Relaxed crystal structures

Na3CaTi4Si8O24 (P2), relaxed in r2SCAN:
{"group": "P2", "cell": {"a": 9.827, "b": 8.867, "c": 5.265, "beta": 105.6}, "sites": [["Ca", "1a", 0, 0.3048, 0], ["Na", "1b", 0, 0.6989, 0.5], ["Na", "1c", 0.5, 0.8043, 0], ["Na", "1d", 0.5, 0.195, 0.5], ["Ti", "1a", 0, 0.9083, 0], ["Ti", "1b", 0, 0.0828, 0.5], ["Ti", "1c", 0.5, 0.4043, 0], ["Ti", "1d", 0.5, 0.5955, 0.5], ["Si", "2e", 0.2941, 0.0903, 0.9955], ["Si", "2e", 0.293, 0.9074, 0.4936], ["Si", "2e", 0.789, 0.5941, 0.9863], ["Si", "2e", 0.7899, 0.409, 0.4842], ["O", "2e", 0.1225, 0.0914, 0.9104], ["O", "2e", 0.1227, 0.9112, 0.4032], ["O", "2e", 0.6179, 0.5814, 0.8969], ["O", "2e", 0.6189, 0.418, 0.3964], ["O", "2e", 0.3651, 0.2533, 0.0614], ["O", "2e", 0.3654, 0.7453, 0.5612], ["O", "2e", 0.8588, 0.7544, 0.0628], ["O", "2e", 0.8643, 0.2498, 0.5687], ["O", "2e", 0.3511, 0.0099, 0.7633], ["O", "2e", 0.3532, 0.9888, 0.2647], ["O", "2e", 0.8503, 0.5135, 0.7545], ["O", "2e", 0.8507, 0.4821, 0.2473]]}

KBaTa2Si6O18 (P312), relaxed in r2SCAN:
{"group": "P312", "cell": {"a": 6.755, "c": 9.936}, "sites": [["Ba", "1e", "2/3", "1/3", 0], ["K", "1f", "2/3", "1/3", 0.5], ["Ta", "1c", "1/3", "2/3", 0], ["Ta", "1d", "1/3", "2/3", 0.5], ["Si", "6l", 0.0647, 0.2822, 0.251], ["O", "6l", 0.249, 0.192, 0.2503], ["O", "6l", 0.0811, 0.4243, 0.1175], ["O", "6l", 0.0938, 0.4274, 0.3857]]}

Na2NbSi4O11 (I4/m), relaxed in r2SCAN:
{"group": "I4/m", "cell": {"a": 10.935, "c": 7.881}, "sites": [["Na", "8h", 0.1906, 0.1312, 0.5], ["Nb", "4e", 0, 0, 0.2459], ["Si", "16i", 0.0174, 0.3105, 0.1938], ["O", "2a", 0, 0, 0], ["O", "2b", 0, 0, 0.5], ["O", "8h", 0.9681, 0.301, 0], ["O", "16i", 0.0582, 0.1834, 0.2732], ["O", "16i", 0.1325, 0.4063, 0.192]]}

NaBe6Sc4Si12O36 (P6/m), relaxed in r2SCAN:
{"group": "P6/m", "cell": {"a": 9.613, "c": 9.105}, "sites": [["Na", "1a", 0, 0, 0], ["Be", "6i", 0.5, 0, 0.2514], ["Sc", "4h", "1/3", "2/3", 0.2529], ["Si", "6j", 0.3729, 0.0973, 0], ["Si", "6k", 0.0969, 0.371, 0.5], ["O", "6j", 0.2942, 0.2134, 0], ["O", "6k", 0.2202, 0.3036, 0.5], ["O", "12l", 0.479, 0.126, 0.1456], ["O", "12l", 0.1265, 0.4797, 0.3545]]}

KTi2Si4O12 (C2/m), relaxed in r2SCAN:
{"group": "C2/m", "cell": {"a": 5.243, "b": 9.08, "c": 10.139, "beta": 100.54}, "sites": [["K", "2b", 0, 0.5, 0], ["Ti", "4h", 0, 0.3505, 0.5], ["Si", "8j", 0.0798, 0.1694, 0.2262], ["O", "4i", 0.0548, 0, 0.1703], ["O", "8j", 0.3077, 0.2485, 0.1593], ["O", "8j", 0.139, 0.1849, 0.3853], ["O", "4i", 0.0753, 0.5, 0.3892]]}

KBaTi4Si8O24 (C2/m), relaxed in r2SCAN:
{"group": "C2/m", "cell": {"a": 5.221, "b": 9.051, "c": 19.87, "beta": 100.31}, "sites": [["K", "2b", 0, 0.5, 0], ["Ba", "2d", 0, 0.5, 0.5], ["Ti", "8j", -0.0056, 0.3577, 0.2517], ["Si", "8j", 0.0784, 0.169, 0.1148], ["Si", "8j", 0.9176, 0.1677, 0.388], ["O", "4i", 0.0538, 0, 0.0858], ["O", "4i", 0.9512, 0, 0.4222], ["O", "8j", 0.3065, 0.249, 0.0808], ["O", "8j", 0.6934, 0.2499, 0.4249], ["O", "8j", 0.1376, 0.1828, 0.1963], ["O", "8j", 0.8668, 0.1803, 0.3084], ["O", "4i", 0.0765, 0.5, 0.1909], ["O", "4i", 0.9556, 0.5, 0.3217]]}

K2LiTi4Si8O24 (P-1), relaxed in r2SCAN:
{"group": "P-1", "cell": {"a": 10.452, "b": 5.221, "c": 10.093, "alpha": 85.11, "beta": 100.2, "gamma": 120.1}, "sites": [["Li", "1b", 0, 0, 0.5], ["K", "2i", 0.2459, -0.0045, 0.004], ["Ti", "2i", 0.1856, 0.719, 0.4999], ["Ti", "2i", 0.6659, 0.7045, 0.5039], ["Si", "2i", 0.1234, 0.3361, 0.2276], ["Si", "2i", 0.6238, 0.3409, 0.2263], ["Si", "2i", 0.4543, 0.667, 0.2226], ["Si", "2i", 0.9558, 0.6638, 0.2286], ["O", "2i", 0.0271, -0.0009, 0.1675], ["O", "2i", 0.5277, 0.0044, 0.1653], ["O", "2i", 0.2766, 0.5003, 0.1591], ["O", "2i", 0.7787, 0.4999, 0.1615], ["O", "2i", 0.0274, 0.4983, 0.1622], ["O", "2i", 0.5296, 0.5055, 0.1589], ["O", "2i", 0.1547, 0.3523, 0.3883], ["O", "2i", 0.6584, 0.3595, 0.387], ["O", "2i", 0.4791, 0.6486, 0.3823], ["O", "2i", 0.9785, 0.6471, 0.3895], ["O", "2i", 0.2821, -0.0024, 0.3704], ["O", "2i", 0.8105, 0.004, 0.3948]]}

KLi2Ti4Si8O24 (P-1), relaxed in r2SCAN:
{"group": "P-1", "cell": {"a": 5.257, "b": 9.102, "c": 19.669, "alpha": 97.69, "beta": 90.16, "gamma": 90.19}, "sites": [["K", "1a", 0, 0, 0], ["K", "1e", 0.5, 0.5, 0], ["Li", "2i", 0.178, 0.2386, 0.2601], ["Li", "2i", 0.3219, 0.2614, 0.7399], ["Ti", "2i", 0.1552, 0.9082, 0.2599], ["Ti", "2i", 0.205, 0.5743, 0.2544], ["Ti", "2i", 0.2951, 0.9312, 0.7453], ["Ti", "2i", 0.3453, 0.5874, 0.74], ["Si", "2i", 0.0009, 0.3683, 0.1158], ["Si", "2i", 0.0015, 0.6998, 0.1143], ["Si", "2i", 0.1404, 0.3877, 0.6022], ["Si", "2i", 0.147, 0.7198, 0.6022], ["Si", "2i", 0.3561, 0.7805, 0.3994], ["Si", "2i", 0.3571, 0.1114, 0.3975], ["Si", "2i", 0.4959, 0.8001, 0.8844], ["Si", "2i", 0.4993, 0.8676, 0.1154], ["O", "2i", 0.0003, 0.524, 0.0818], ["O", "2i", 0.0024, 0.0494, 0.204], ["O", "2i", 0.0047, 0.6033, 0.8026], ["O", "2i", 0.013, 0.7205, 0.196], ["O", "2i", 0.1119, 0.2094, 0.4222], ["O", "2i", 0.115, 0.6967, 0.4271], ["O", "2i", 0.1358, 0.4143, 0.6867], ["O", "2i", 0.1413, 0.0751, 0.6943], ["O", "2i", 0.1571, 0.5456, 0.574], ["O", "2i", 0.1622, 0.7412, 0.6865], ["O", "2i", 0.2469, 0.7262, 0.9173], ["O", "2i", 0.2501, 0.225, 0.9161], ["O", "2i", 0.2506, 0.7745, 0.0819], ["O", "2i", 0.2529, 0.2761, 0.0853], ["O", "2i", 0.3425, 0.7593, 0.315], ["O", "2i", 0.3428, 0.9548, 0.4271], ["O", "2i", 0.3528, 0.429, 0.3051], ["O", "2i", 0.3629, 0.0817, 0.3131], ["O", "2i", 0.3839, 0.289, 0.5764], ["O", "2i", 0.3886, 0.8022, 0.5738], ["O", "2i", 0.4819, 0.7799, 0.8028], ["O", "2i", 0.495, 0.8929, 0.1971], ["O", "2i", 0.4957, 0.5548, 0.2035], ["O", "2i", 0.4996, 0.9755, 0.9175]]}

KV6Si8O24 (C2/m), relaxed in r2SCAN:
{"group": "C2/m", "cell": {"a": 5.244, "b": 9.044, "c": 19.594, "beta": 95.6}, "sites": [["K", "2b", 0, 0.5, 0], ["V", "4i", 0.9188, 0, 0.2553], ["V", "8j", 0.935, 0.354, 0.256], ["Si", "8j", 0.043, 0.1677, 0.1144], ["Si", "8j", 0.819, 0.1685, 0.3975], ["O", "4i", 0.0368, 0, 0.083], ["O", "4i", 0.8035, 0, 0.4225], ["O", "8j", 0.2785, 0.2527, 0.0818], ["O", "8j", 0.5909, 0.2621, 0.4257], ["O", "8j", 0.0735, 0.1712, 0.1964], ["O", "8j", 0.787, 0.1745, 0.3128], ["O", "4i", 0.0673, 0.5, 0.1945], ["O", "4i", 0.7827, 0.5, 0.309]]}

KSc2V4Si8O24 (C2/m), relaxed in r2SCAN:
{"group": "C2/m", "cell": {"a": 5.29, "b": 9.11, "c": 19.862, "beta": 96.07}, "sites": [["K", "2b", 0, 0.5, 0], ["Sc", "4i", 0.9287, 0, 0.2574], ["V", "8j", 0.9359, 0.343, 0.2545], ["Si", "8j", 0.0463, 0.1673, 0.1124], ["Si", "8j", 0.8183, 0.1683, 0.3984], ["O", "4i", 0.0369, 0, 0.0813], ["O", "4i", 0.8203, 0, 0.4235], ["O", "8j", 0.2827, 0.2511, 0.081], ["O", "8j", 0.5835, 0.2543, 0.4256], ["O", "8j", 0.0766, 0.1679, 0.1933], ["O", "8j", 0.7887, 0.1709, 0.3149], ["O", "4i", 0.0853, 0.5, 0.1979], ["O", "4i", 0.7813, 0.5, 0.3055]]}

KMg2V4Si8O24 (C2/m), relaxed in r2SCAN:
{"group": "C2/m", "cell": {"a": 5.291, "b": 9.03, "c": 19.509, "beta": 95.68}, "sites": [["K", "2b", 0, 0.5, 0], ["Mg", "4i", 0.929, 0, 0.257], ["V", "8j", 0.9344, 0.352, 0.2562], ["Si", "8j", 0.0432, 0.1676, 0.115], ["Si", "8j", 0.8207, 0.1683, 0.3968], ["O", "4i", 0.0344, 0, 0.0827], ["O", "4i", 0.8181, 0, 0.4233], ["O", "8j", 0.2808, 0.2509, 0.0827], ["O", "8j", 0.5863, 0.2559, 0.4245], ["O", "8j", 0.0733, 0.1679, 0.1972], ["O", "8j", 0.7901, 0.1702, 0.3118], ["O", "4i", 0.0842, 0.5, 0.1996], ["O", "4i", 0.7805, 0.5, 0.3072]]}

KMg2V4Si8O24 (P2/m), relaxed in r2SCAN:
{"group": "P2/m", "cell": {"a": 5.288, "b": 9.02, "c": 10.103, "beta": 99.28}, "sites": [["K", "1b", 0, 0.5, 0], ["Mg", "1c", 0, 0, 0.5], ["Mg", "1h", 0.5, 0.5, 0.5], ["V", "2k", 0, 0.352, 0.5], ["V", "2l", 0.5, 0.8523, 0.5], ["Si", "4o", 0.0783, 0.1674, 0.2254], ["Si", "4o", 0.5782, 0.6686, 0.2258], ["O", "2m", 0.0634, 0, 0.1691], ["O", "2n", 0.5629, 0.5, 0.1664], ["O", "4o", 0.3061, 0.2548, 0.1668], ["O", "4o", 0.8132, 0.7466, 0.1669], ["O", "4o", 0.1284, 0.169, 0.3883], ["O", "4o", 0.628, 0.6689, 0.3882], ["O", "2n", 0.1394, 0.5, 0.3948], ["O", "2m", 0.6392, 0, 0.396]]}

KMg2V4Si8O24 (P2), relaxed in r2SCAN:
{"group": "P2", "cell": {"a": 5.266, "b": 9.104, "c": 10.128, "beta": 99.35}, "sites": [["K", "1a", 0, 0.5003, 0], ["V", "1b", 0, 0.0004, 0.5], ["V", "1d", 0.5, 0.5003, 0.5], ["V", "1b", 0, 0.6525, 0.5], ["V", "1d", 0.5, 0.1527, 0.5], ["Mg", "1b", 0, 0.3428, 0.5], ["Mg", "1d", 0.5, 0.8429, 0.5], ["Si", "2e", 0.0744, 0.1669, 0.2245], ["Si", "2e", 0.0743, 0.8331, 0.2248], ["Si", "2e", 0.5744, 0.6681, 0.225], ["Si", "2e", 0.5748, 0.3319, 0.2253], ["O", "2e", 0.0592, 0, 0.1699], ["O", "2e", 0.5584, 0.5, 0.1673], ["O", "2e", 0.3023, 0.2548, 0.1663], ["O", "2e", 0.302, 0.7455, 0.1661], ["O", "2e", 0.809, 0.7466, 0.166], ["O", "2e", 0.8093, 0.2537, 0.166], ["O", "2e", 0.1259, 0.1715, 0.3869], ["O", "2e", 0.1285, 0.8305, 0.3873], ["O", "2e", 0.6263, 0.6715, 0.3869], ["O", "2e", 0.6295, 0.3307, 0.3873], ["O", "2e", 0.1456, 0.5078, 0.401], ["O", "2e", 0.6479, 0.0075, 0.4025]]}
